Relaxed structures: Fm-3m CdF2(110) on Fd-3m Si(110)

3 cells of CdF2(110) on 3 of Si(110), with [1-1-2] along [1-1-2]; the film is strained by +1.0% and +1.0% in the plane and −1.0% along its normal. The learned potential PET-MAD placed the film on the substrate, for up to three pairs of terminations. DFT then relaxed up to 6 Å on each side of the interface, with the rest of the substrate held and the rest of the film rigid, and the same atoms of each slab alone.

The interface (30 Cd, 60 F, 6 H and 72 Si atoms), relaxed in r2SCAN+rVV10:
168
Lattice="3.8403 5.431 0 -7.6806 5.431 0 0 0 56" pbc="T T F"
H 0.008 2.223 7.083
H -5.749 4.58 7.083
H -1.909 4.58 7.083
H 1.932 4.58 7.083
H -3.832 7.654 7.083
H 0.008 7.654 7.083
Si 0.008 1.355 8.299
Si -5.753 5.451 8.298
Si -1.913 5.451 8.298
Si 1.927 5.451 8.298
Si -3.832 6.786 8.299
Si 0.008 6.786 8.299
Si -3.835 2.723 10.199
Si 0.006 2.723 10.199
Si -5.754 4.077 10.197
Si -1.914 4.077 10.197
Si 1.927 4.077 10.197
Si -3.835 8.154 10.199
Si 0.004 1.359 12.111
Si -5.758 5.435 12.113
Si -1.918 5.435 12.113
Si 1.922 5.435 12.113
Si -3.836 6.79 12.111
Si 0.004 6.79 12.111
Si -3.84 2.716 14.026
Si 0 2.716 14.026
Si -5.76 4.073 14.026
Si -1.92 4.073 14.026
Si 1.92 4.073 14.026
Si -3.84 8.146 14.026
Si 0 1.358 15.946
Si -5.76 5.431 15.946
Si -1.92 5.431 15.946
Si 1.92 5.431 15.946
Si -3.84 6.789 15.946
Si 0 6.789 15.946
Si -3.84 2.716 17.866
Si 0 2.716 17.866
Si -5.76 4.073 17.866
Si -1.92 4.073 17.866
Si 1.92 4.073 17.866
Si -3.84 8.146 17.866
Si 0 1.358 19.787
Si -5.76 5.431 19.787
Si -1.92 5.431 19.787
Si 1.92 5.431 19.787
Si -3.84 6.789 19.787
Si 0 6.789 19.787
Si -3.84 2.716 21.707
Si 0 2.716 21.707
Si -5.76 4.073 21.707
Si -1.92 4.073 21.707
Si 1.92 4.073 21.707
Si -3.84 8.146 21.707
Si 0 1.358 23.627
Si -5.76 5.431 23.627
Si -1.92 5.431 23.627
Si 1.92 5.431 23.627
Si -3.84 6.789 23.627
Si 0 6.789 23.627
Si -1.897 4.071 25.525
Si -3.856 8.149 25.543
Si -1.921 9.486 25.543
Si -3.817 2.722 25.565
Si 0.006 2.705 25.556
Si 1.912 4.084 25.564
Si -1.878 5.517 27.365
Si -3.842 6.768 27.437
Si -0.017 1.335 27.48
Si -5.774 5.417 27.453
Si 1.918 5.392 27.528
Si 0.052 6.824 27.516
Si -1.917 4.145 29.208
Si -0.016 2.767 29.345
Si -1.984 9.425 29.322
Si -3.804 2.809 29.405
Si 1.986 3.994 29.426
Si -3.834 7.989 29.42
F -1.94 5.057 30.59
F -0.266 1.912 30.736
F -5.979 4.969 30.653
Cd -4.045 6.538 31.525
Cd -3.186 2.633 31.848
Cd 2.022 4.622 31.839
F 0.154 5.867 32.063
F -5.714 7.81 32.344
F -4.112 4.603 32.558
F -1.624 3.14 33.437
F 3.431 5.129 33.477
F -2.884 7.031 33.51
Cd 0.369 1.951 33.765
Cd -1.031 5.498 33.793
Cd -2.102 9.226 33.791
F 0.857 4.185 33.892
F -0.381 7.741 33.869
F -5.691 5.92 34.13
F -0.935 1.495 35.566
Cd -2.85 2.812 35.618
Cd 2.278 4.667 35.6
F -2.24 5.09 35.556
Cd -4.141 6.5 35.594
F -3.464 8.761 35.55
F 1.674 2.466 35.711
F -4.681 4.177 35.714
F 0.356 6.014 35.674
Cd 0.353 1.944 37.492
F -1.562 3.304 37.493
F 0.989 4.207 37.492
F 3.558 5.115 37.493
Cd -0.927 5.564 37.492
F -5.412 6.017 37.492
F -2.842 6.925 37.493
F -0.291 7.828 37.492
Cd -2.207 9.185 37.492
F -0.931 1.492 39.375
F 1.638 2.399 39.376
Cd -2.847 2.849 39.375
F -4.762 4.21 39.376
Cd 2.273 4.659 39.375
F -2.211 5.112 39.375
F 0.358 6.02 39.376
Cd -4.127 6.47 39.375
F -3.492 8.733 39.375
Cd 0.353 1.944 41.258
F -1.562 3.304 41.259
F 0.989 4.207 41.258
F 3.558 5.115 41.259
Cd -0.927 5.564 41.258
F -5.412 6.017 41.258
F -2.842 6.925 41.259
F -0.291 7.828 41.258
Cd -2.207 9.185 41.258
F -0.931 1.492 43.141
F 1.638 2.399 43.142
Cd -2.847 2.849 43.142
F -4.762 4.21 43.142
Cd 2.273 4.659 43.142
F -2.211 5.112 43.141
F 0.358 6.02 43.142
Cd -4.127 6.47 43.142
F -3.492 8.733 43.141
Cd 0.353 1.947 44.987
F -1.566 3.304 45.022
F 0.991 4.211 45.022
F 3.554 5.115 45.022
Cd -0.927 5.567 44.987
F -5.409 6.022 45.022
F -2.847 6.925 45.022
F -0.289 7.832 45.022
Cd -2.208 9.188 44.987
F -0.958 1.484 46.85
F 1.665 2.411 46.852
F -4.736 4.221 46.852
F -2.239 5.104 46.85
F 0.385 6.032 46.852
F -3.519 8.725 46.85
Cd -2.847 2.852 46.988
Cd 2.273 4.662 46.988
Cd -4.127 6.472 46.988
Cd 0.352 1.945 48.612
Cd -0.928 5.565 48.612
Cd -2.208 9.186 48.612
F -1.487 3.327 48.806
F 0.912 4.182 48.803
F 3.634 5.137 48.806
F -5.489 5.992 48.803
F -2.767 6.947 48.806
F -0.368 7.802 48.803

The strained slab of Fm-3m CdF2(110) alone (30 Cd and 60 F atoms), relaxed in r2SCAN+rVV10:
90
Lattice="3.8403 5.431 0 -7.6806 5.431 0 0 0 30.24" pbc="T T F"
F -1.077 1.437 6.647
F 1.643 2.397 6.647
F -4.759 4.208 6.648
F -2.358 5.055 6.649
F 0.361 6.017 6.649
F -3.638 8.677 6.65
Cd -2.919 2.821 6.83
Cd 2.203 4.633 6.83
Cd -4.197 6.442 6.829
Cd 0.282 1.916 8.467
Cd -0.999 5.536 8.467
Cd -2.278 9.158 8.468
F -1.609 3.284 8.584
F 0.894 4.169 8.583
F 3.511 5.095 8.585
F -5.506 5.979 8.584
F -2.889 6.905 8.584
F -0.387 7.789 8.585
F -1.002 1.462 10.411
F 1.563 2.37 10.411
F -4.838 4.181 10.411
Cd 2.2 4.632 10.45
F -2.283 5.083 10.411
F 0.281 5.991 10.412
F -3.563 8.704 10.413
Cd -2.919 2.822 10.45
Cd -4.199 6.443 10.45
Cd 0.28 1.915 12.294
F -1.635 3.276 12.295
F 0.916 4.178 12.294
F 3.485 5.086 12.295
Cd -1 5.536 12.294
F -5.485 5.989 12.294
F -2.915 6.896 12.295
F -0.364 7.799 12.294
Cd -2.28 9.156 12.294
F -1.004 1.463 14.177
F 1.565 2.37 14.178
Cd -2.92 2.82 14.177
F -4.835 4.181 14.178
Cd 2.2 4.631 14.177
F -2.284 5.083 14.177
F 0.285 5.991 14.178
Cd -4.2 6.441 14.177
F -3.565 8.704 14.177
Cd 0.28 1.915 16.06
F -1.635 3.276 16.061
F 0.916 4.178 16.06
F 3.485 5.086 16.061
Cd -1 5.536 16.06
F -5.485 5.989 16.06
F -2.915 6.896 16.061
F -0.364 7.799 16.06
Cd -2.28 9.156 16.06
F -1.004 1.463 17.943
F 1.565 2.37 17.944
Cd -2.92 2.82 17.944
F -4.835 4.181 17.944
Cd 2.2 4.631 17.944
F -2.284 5.083 17.943
F 0.285 5.991 17.944
Cd -4.2 6.441 17.944
F -3.565 8.704 17.943
Cd 0.28 1.918 19.789
F -1.639 3.276 19.824
F 0.918 4.183 19.824
F 3.481 5.086 19.824
Cd -1 5.539 19.789
F -5.482 5.993 19.824
F -2.92 6.896 19.824
F -0.362 7.803 19.824
Cd -2.281 9.159 19.789
F -1.031 1.455 21.652
F 1.592 2.382 21.654
F -4.809 4.192 21.654
F -2.312 5.076 21.652
F 0.312 6.003 21.654
F -3.592 8.697 21.652
Cd -2.92 2.823 21.79
Cd 2.2 4.633 21.79
Cd -4.2 6.444 21.79
Cd 0.279 1.916 23.414
Cd -1.001 5.537 23.414
Cd -2.281 9.157 23.414
F -1.56 3.298 23.608
F 0.839 4.153 23.605
F 3.561 5.108 23.608
F -5.562 5.963 23.605
F -2.84 6.919 23.608
F -0.441 7.774 23.605
